Relaxed structures from a DFT study of interstitial O at the basal ⟨a⟩ edge dislocation in Ru (P63/mmc)

They can include metastable forms and reference structures, such as a clean host or a free molecule. Learned potentials proposed many of the starting structures, and made any amorphous part.

The defect in the perfect supercell (ORu256), relaxed in PBEsol with the first 20 atoms held:
257
Lattice="21.528 0 0 10.764 16.9908 0 0 0 9.3219" pbc="T T T"
Ru 12.11 2.124 0.775
Ru 12.11 6.372 0.775
Ru 22.874 14.867 0.775
Ru 21.528 12.743 1.555
Ru 24.219 12.743 1.555
Ru 10.764 6.372 3.106
Ru 13.455 6.372 3.106
Ru 12.11 0 3.886
Ru 12.11 4.248 3.886
Ru 22.874 12.743 3.886
Ru 12.11 2.124 5.436
Ru 12.11 6.372 5.436
Ru 22.874 14.867 5.436
Ru 21.528 12.743 6.216
Ru 24.219 12.743 6.216
Ru 10.764 6.372 7.767
Ru 13.455 6.372 7.767
Ru 12.11 0 8.547
Ru 12.11 4.248 8.547
Ru 22.874 12.743 8.547
Ru 22.873 2.178 0.692
Ru 6.744 2.127 0.779
Ru 9.426 2.126 0.775
Ru 14.794 2.126 0.775
Ru 17.475 2.126 0.778
Ru 4.079 2.153 0.759
Ru 20.142 2.152 0.759
Ru 4.041 6.378 0.776
Ru 6.731 6.374 0.775
Ru 9.42 6.373 0.776
Ru 14.798 6.373 0.776
Ru 17.488 6.374 0.775
Ru 20.178 6.379 0.775
Ru 22.874 6.377 0.775
Ru 6.727 10.617 0.775
Ru 9.418 10.617 0.776
Ru 12.11 10.618 0.778
Ru 14.801 10.616 0.776
Ru 17.493 10.617 0.775
Ru 20.183 10.621 0.775
Ru 22.873 10.622 0.775
Ru 25.563 10.621 0.775
Ru 14.824 14.834 0.77
Ru 30.922 14.832 0.769
Ru 12.11 14.857 0.776
Ru 17.506 14.862 0.774
Ru 20.188 14.866 0.774
Ru 25.558 14.865 0.774
Ru 28.242 14.862 0.774
Ru 13.637 16.937 1.461
Ru 32.111 16.936 1.459
Ru 8.095 -0.001 1.556
Ru 10.768 -0.001 1.555
Ru 13.452 0 1.556
Ru 10.766 4.249 1.556
Ru 13.454 4.248 1.556
Ru 2.702 4.263 1.553
Ru 5.394 4.258 1.556
Ru 8.08 4.25 1.557
Ru 16.14 4.25 1.556
Ru 18.827 4.258 1.555
Ru 21.518 4.264 1.552
Ru 5.383 8.499 1.555
Ru 8.074 8.495 1.556
Ru 10.764 8.493 1.556
Ru 13.456 8.493 1.556
Ru 16.146 8.495 1.556
Ru 18.838 8.499 1.556
Ru 21.529 8.498 1.557
Ru 24.22 8.498 1.556
Ru 10.762 12.743 1.557
Ru 13.459 12.743 1.556
Ru 16.157 12.733 1.559
Ru 18.841 12.741 1.556
Ru 26.907 12.74 1.556
Ru 29.59 12.733 1.56
Ru 16.169 16.989 1.551
Ru 26.889 16.989 1.555
Ru 29.581 16.988 1.551
O 1.346 0.815 2.325
Ru 5.386 2.13 3.11
Ru 8.086 2.126 3.104
Ru 10.767 2.124 3.106
Ru 13.452 2.125 3.106
Ru 16.134 2.125 3.104
Ru 18.832 2.129 3.11
Ru 5.387 6.377 3.106
Ru 8.075 6.374 3.107
Ru 16.144 6.373 3.106
Ru 18.833 6.376 3.106
Ru 21.525 6.376 3.108
Ru 24.221 6.376 3.107
Ru 8.073 10.616 3.109
Ru 10.765 10.618 3.106
Ru 13.454 10.618 3.106
Ru 16.145 10.616 3.109
Ru 18.838 10.619 3.106
Ru 21.528 10.621 3.106
Ru 24.219 10.622 3.106
Ru 26.909 10.619 3.107
Ru 10.757 14.857 3.112
Ru 13.462 14.855 3.111
Ru 16.158 14.857 3.11
Ru 18.845 14.866 3.105
Ru 21.53 14.866 3.105
Ru 24.217 14.866 3.105
Ru 26.902 14.866 3.104
Ru 29.588 14.856 3.11
Ru 2.771 2.175 3.154
Ru 21.448 2.175 3.152
Ru 6.741 0.002 3.882
Ru 9.426 0 3.886
Ru 14.795 0 3.886
Ru 17.479 0.001 3.882
Ru 14.798 4.249 3.886
Ru 4.049 4.265 3.892
Ru 6.736 4.25 3.886
Ru 9.423 4.25 3.886
Ru 17.485 4.25 3.886
Ru 20.172 4.263 3.89
Ru 22.874 4.262 3.897
Ru 6.728 8.496 3.887
Ru 9.42 8.495 3.887
Ru 12.11 8.493 3.888
Ru 14.8 8.494 3.887
Ru 17.492 8.496 3.887
Ru 20.183 8.499 3.886
Ru 22.874 8.498 3.886
Ru 25.565 8.499 3.887
Ru 9.416 12.744 3.887
Ru 12.11 12.744 3.89
Ru 14.804 12.744 3.888
Ru 17.497 12.741 3.887
Ru 20.185 12.743 3.886
Ru 25.564 12.743 3.886
Ru 28.251 12.74 3.887
Ru 14.841 16.975 3.907
Ru 30.908 16.974 3.906
Ru 12.111 16.939 4.087
Ru 4.047 2.129 5.43
Ru 6.739 2.127 5.436
Ru 9.423 2.124 5.436
Ru 14.796 2.124 5.436
Ru 17.48 2.127 5.436
Ru 20.172 2.13 5.43
Ru 4.039 6.378 5.438
Ru 6.73 6.373 5.437
Ru 9.419 6.372 5.437
Ru 14.8 6.371 5.437
Ru 17.489 6.373 5.437
Ru 20.18 6.377 5.438
Ru 22.874 6.379 5.439
Ru 6.726 10.618 5.437
Ru 9.417 10.615 5.435
Ru 12.11 10.615 5.436
Ru 14.803 10.615 5.436
Ru 17.493 10.618 5.436
Ru 20.183 10.621 5.436
Ru 22.874 10.623 5.436
Ru 25.564 10.62 5.436
Ru 14.81 14.858 5.441
Ru 17.499 14.865 5.435
Ru 20.186 14.868 5.436
Ru 25.561 14.867 5.436
Ru 28.248 14.865 5.434
Ru 30.936 14.857 5.442
Ru 22.874 2.151 5.475
Ru 12.11 14.836 5.463
Ru 2.701 0 6.229
Ru 5.398 0 6.212
Ru 8.081 0.001 6.217
Ru 10.768 0 6.216
Ru 13.453 0 6.216
Ru 16.139 -0.001 6.216
Ru 18.823 0 6.21
Ru 21.519 0 6.229
Ru 8.078 4.249 6.217
Ru 10.767 4.249 6.217
Ru 13.454 4.249 6.216
Ru 16.143 4.249 6.217
Ru 2.697 4.259 6.221
Ru 5.389 4.25 6.217
Ru 18.831 4.251 6.216
Ru 21.523 4.259 6.221
Ru 5.383 8.498 6.216
Ru 8.074 8.494 6.217
Ru 10.765 8.494 6.217
Ru 13.456 8.493 6.217
Ru 16.147 8.495 6.216
Ru 18.837 8.498 6.217
Ru 21.53 8.501 6.217
Ru 24.219 8.5 6.218
Ru 10.758 12.732 6.221
Ru 13.462 12.732 6.221
Ru 16.153 12.739 6.217
Ru 18.84 12.742 6.216
Ru 26.908 12.742 6.216
Ru 29.595 12.739 6.217
Ru 2.696 2.129 7.778
Ru 5.393 2.126 7.765
Ru 8.079 2.125 7.766
Ru 10.766 2.125 7.766
Ru 13.452 2.124 7.766
Ru 16.139 2.125 7.766
Ru 18.826 2.126 7.765
Ru 21.523 2.129 7.778
Ru 5.386 6.376 7.766
Ru 8.075 6.373 7.767
Ru 16.144 6.373 7.767
Ru 18.832 6.375 7.766
Ru 21.526 6.379 7.767
Ru 24.221 6.379 7.767
Ru 8.071 10.616 7.767
Ru 10.765 10.614 7.768
Ru 13.453 10.613 7.769
Ru 16.148 10.616 7.766
Ru 18.838 10.619 7.767
Ru 21.528 10.621 7.767
Ru 24.219 10.621 7.767
Ru 26.908 10.619 7.767
Ru 10.758 14.853 7.771
Ru 13.461 14.853 7.771
Ru 16.158 14.862 7.765
Ru 18.843 14.866 7.765
Ru 21.531 14.866 7.766
Ru 24.217 14.866 7.766
Ru 26.904 14.866 7.766
Ru 29.589 14.862 7.764
Ru 9.425 0 8.545
Ru 14.795 0 8.546
Ru 9.422 4.249 8.547
Ru 14.799 4.248 8.547
Ru 4.046 4.259 8.545
Ru 6.734 4.251 8.547
Ru 17.486 4.25 8.547
Ru 20.175 4.259 8.545
Ru 22.874 4.267 8.537
Ru 6.728 8.496 8.547
Ru 9.419 8.493 8.548
Ru 12.11 8.492 8.548
Ru 14.801 8.493 8.548
Ru 17.492 8.496 8.547
Ru 20.182 8.5 8.547
Ru 22.874 8.501 8.548
Ru 25.566 8.5 8.548
Ru 9.415 12.731 8.542
Ru 12.11 12.742 8.55
Ru 14.806 12.732 8.543
Ru 17.497 12.74 8.546
Ru 20.185 12.743 8.546
Ru 25.563 12.743 8.546
Ru 28.252 12.74 8.546
Ru 12.11 16.975 8.523
Ru 17.508 16.989 8.544
Ru 28.24 16.989 8.544
Ru 14.826 16.987 8.554
Ru 30.92 16.987 8.555

The defect in the perfect supercell (ORu256), relaxed in PBEsol with the first 16 atoms held:
257
Lattice="21.528 0 0 10.764 16.9908 0 0 0 9.3219" pbc="T T T"
Ru 20.183 10.619 0.775
Ru 22.874 10.619 0.775
Ru 10.764 0 1.555
Ru 10.764 4.248 1.555
Ru 21.528 12.743 1.555
Ru 10.764 2.124 3.106
Ru 21.528 10.619 3.106
Ru 21.528 14.867 3.106
Ru 20.183 10.619 5.436
Ru 22.874 10.619 5.436
Ru 10.764 0 6.216
Ru 10.764 4.248 6.216
Ru 21.528 12.743 6.216
Ru 10.764 2.124 7.767
Ru 21.528 10.619 7.767
Ru 21.528 14.867 7.767
Ru 4.042 2.136 0.776
Ru 6.731 2.122 0.775
Ru 9.42 2.122 0.776
Ru 12.107 2.122 0.776
Ru 14.796 2.122 0.776
Ru 17.485 2.137 0.777
Ru 1.372 2.163 0.756
Ru 20.156 2.163 0.756
Ru 4.04 6.379 0.774
Ru 6.725 6.367 0.774
Ru 9.417 6.362 0.774
Ru 12.11 6.362 0.774
Ru 14.801 6.367 0.774
Ru 17.487 6.38 0.772
Ru 20.183 6.383 0.774
Ru 22.873 6.383 0.773
Ru 6.723 10.608 0.775
Ru 9.405 10.592 0.768
Ru 12.122 10.593 0.767
Ru 14.804 10.608 0.775
Ru 17.492 10.621 0.775
Ru 25.563 10.621 0.775
Ru 9.421 14.841 0.766
Ru 12.107 14.842 0.766
Ru 14.798 14.865 0.777
Ru 17.492 14.866 0.776
Ru 20.182 14.866 0.774
Ru 22.873 14.866 0.775
Ru 25.563 14.866 0.777
Ru 28.257 14.865 0.779
Ru 21.528 0.128 1.373
Ru 21.529 4.261 1.55
Ru 8.066 12.725 1.55
Ru 10.764 12.653 1.49
Ru 2.697 0.005 1.551
Ru 5.384 -0.001 1.557
Ru 16.144 -0.001 1.558
Ru 18.832 0.006 1.552
Ru 8.073 4.244 1.555
Ru 13.455 4.244 1.555
Ru 5.386 4.25 1.556
Ru 16.143 4.251 1.556
Ru 18.83 4.274 1.552
Ru 24.226 4.274 1.553
Ru 5.381 8.494 1.556
Ru 8.071 8.475 1.555
Ru 10.764 8.48 1.553
Ru 13.458 8.476 1.555
Ru 16.148 8.493 1.556
Ru 18.836 8.501 1.555
Ru 21.529 8.501 1.555
Ru 24.221 8.5 1.555
Ru 13.463 12.724 1.55
Ru 16.147 12.741 1.555
Ru 18.838 12.744 1.556
Ru 24.218 12.743 1.556
Ru 26.911 12.74 1.554
Ru 18.84 16.988 1.557
Ru 24.217 16.989 1.557
Ru 5.394 2.127 3.106
Ru 8.078 2.124 3.105
Ru 13.448 2.124 3.105
Ru 16.134 2.127 3.105
Ru 2.723 2.162 3.094
Ru 18.805 2.162 3.094
Ru 21.529 2.171 3.106
Ru 5.382 6.372 3.106
Ru 8.071 6.363 3.106
Ru 10.764 6.358 3.106
Ru 13.456 6.363 3.107
Ru 16.144 6.372 3.105
Ru 18.835 6.381 3.108
Ru 21.528 6.388 3.106
Ru 24.22 6.382 3.107
Ru 8.058 10.594 3.098
Ru 10.764 10.588 3.106
Ru 13.469 10.595 3.099
Ru 16.149 10.616 3.105
Ru 18.839 10.621 3.106
Ru 24.217 10.62 3.105
Ru 26.907 10.616 3.106
Ru 10.762 14.491 3.106
Ru 13.461 14.842 3.11
Ru 29.595 14.841 3.111
Ru 16.149 14.866 3.108
Ru 18.84 14.867 3.106
Ru 24.216 14.866 3.105
Ru 26.907 14.865 3.108
O 10.766 16.353 3.107
Ru 4.055 0.001 3.879
Ru 6.744 0 3.886
Ru 14.785 -0.001 3.887
Ru 17.474 0 3.878
Ru 6.73 4.246 3.887
Ru 9.419 4.245 3.886
Ru 12.109 4.245 3.886
Ru 14.798 4.246 3.886
Ru 4.046 4.26 3.888
Ru 17.483 4.26 3.887
Ru 20.177 4.26 3.888
Ru 22.88 4.26 3.888
Ru 6.725 8.486 3.888
Ru 9.416 8.481 3.887
Ru 12.113 8.481 3.887
Ru 14.804 8.486 3.887
Ru 17.492 8.499 3.886
Ru 20.183 8.501 3.885
Ru 22.874 8.5 3.886
Ru 25.565 8.499 3.886
Ru 9.362 12.653 3.917
Ru 12.165 12.655 3.917
Ru 14.808 12.734 3.885
Ru 17.499 12.742 3.885
Ru 20.185 12.744 3.885
Ru 22.873 12.744 3.885
Ru 25.557 12.742 3.886
Ru 28.249 12.733 3.886
Ru 20.184 16.988 3.884
Ru 22.873 16.988 3.885
Ru 1.505 0.127 3.973
Ru 20.025 0.126 3.972
Ru 4.048 2.139 5.438
Ru 6.73 2.122 5.436
Ru 9.42 2.122 5.436
Ru 12.108 2.121 5.436
Ru 14.797 2.122 5.437
Ru 17.479 2.138 5.438
Ru 6.727 6.367 5.437
Ru 9.416 6.362 5.437
Ru 12.111 6.362 5.437
Ru 14.801 6.367 5.436
Ru 17.489 6.38 5.436
Ru 20.179 6.384 5.435
Ru 22.876 6.384 5.435
Ru 25.566 6.38 5.437
Ru 6.723 10.612 5.436
Ru 14.804 10.613 5.435
Ru 17.492 10.622 5.436
Ru 25.564 10.622 5.436
Ru 9.408 14.842 5.435
Ru 12.119 14.842 5.434
Ru 14.802 14.864 5.434
Ru 17.494 14.866 5.435
Ru 20.182 14.867 5.436
Ru 22.873 14.867 5.437
Ru 25.561 14.867 5.438
Ru 28.254 14.864 5.435
Ru 20.175 2.162 5.465
Ru 22.881 2.162 5.465
Ru 9.417 10.593 5.451
Ru 12.11 10.593 5.45
Ru 2.701 0.003 6.221
Ru 8.076 -0.001 6.218
Ru 13.453 -0.001 6.218
Ru 16.14 -0.002 6.218
Ru 18.829 0.003 6.22
Ru 21.528 0.006 6.212
Ru 5.386 4.25 6.217
Ru 8.074 4.243 6.217
Ru 13.455 4.243 6.217
Ru 2.699 4.262 6.22
Ru 16.142 4.25 6.218
Ru 18.83 4.262 6.22
Ru 21.529 4.277 6.218
Ru 5.382 8.496 6.218
Ru 8.069 8.484 6.218
Ru 10.764 8.473 6.219
Ru 13.459 8.484 6.218
Ru 16.146 8.496 6.217
Ru 18.836 8.502 6.216
Ru 21.529 8.502 6.217
Ru 24.221 8.502 6.217
Ru 8.067 12.732 6.217
Ru 10.764 12.726 6.221
Ru 13.461 12.733 6.218
Ru 16.148 12.744 6.216
Ru 18.839 12.743 6.218
Ru 24.218 12.743 6.217
Ru 26.909 12.744 6.216
Ru 16.152 16.989 6.219
Ru 2.702 2.133 7.766
Ru 5.387 2.123 7.765
Ru 8.074 2.121 7.767
Ru 13.453 2.121 7.767
Ru 16.141 2.123 7.766
Ru 18.826 2.133 7.766
Ru 21.528 2.149 7.761
Ru 5.383 6.372 7.766
Ru 8.071 6.364 7.767
Ru 10.764 6.36 7.768
Ru 13.456 6.364 7.767
Ru 16.145 6.372 7.767
Ru 18.833 6.38 7.766
Ru 21.529 6.388 7.768
Ru 24.221 6.38 7.767
Ru 8.069 10.609 7.766
Ru 10.764 10.602 7.768
Ru 13.459 10.609 7.766
Ru 16.147 10.619 7.766
Ru 18.837 10.623 7.767
Ru 24.219 10.623 7.767
Ru 26.909 10.619 7.766
Ru 10.764 14.864 7.763
Ru 13.455 14.865 7.765
Ru 16.148 14.866 7.769
Ru 18.838 14.866 7.768
Ru 24.217 14.867 7.767
Ru 26.908 14.867 7.768
Ru 29.599 14.866 7.765
Ru 1.362 0.003 8.537
Ru 6.733 -0.001 8.546
Ru 9.42 -0.002 8.546
Ru 14.797 -0.001 8.546
Ru 20.167 0.003 8.536
Ru 6.729 4.244 8.548
Ru 9.418 4.242 8.547
Ru 12.11 4.241 8.546
Ru 14.8 4.244 8.547
Ru 4.041 4.254 8.548
Ru 17.487 4.253 8.547
Ru 20.18 4.266 8.54
Ru 22.877 4.266 8.541
Ru 6.726 8.49 8.546
Ru 9.418 8.479 8.545
Ru 12.111 8.479 8.544
Ru 14.803 8.49 8.546
Ru 17.491 8.5 8.546
Ru 20.182 8.502 8.546
Ru 22.876 8.503 8.546
Ru 25.566 8.5 8.547
Ru 9.415 12.73 8.541
Ru 12.114 12.73 8.541
Ru 17.494 12.744 8.547
Ru 20.184 12.743 8.546
Ru 22.874 12.743 8.546
Ru 25.564 12.743 8.546
Ru 22.872 16.989 8.547
Ru 4.045 0 8.557
Ru 17.483 0 8.557
Ru 14.805 12.739 8.553
Ru 28.252 12.74 8.553
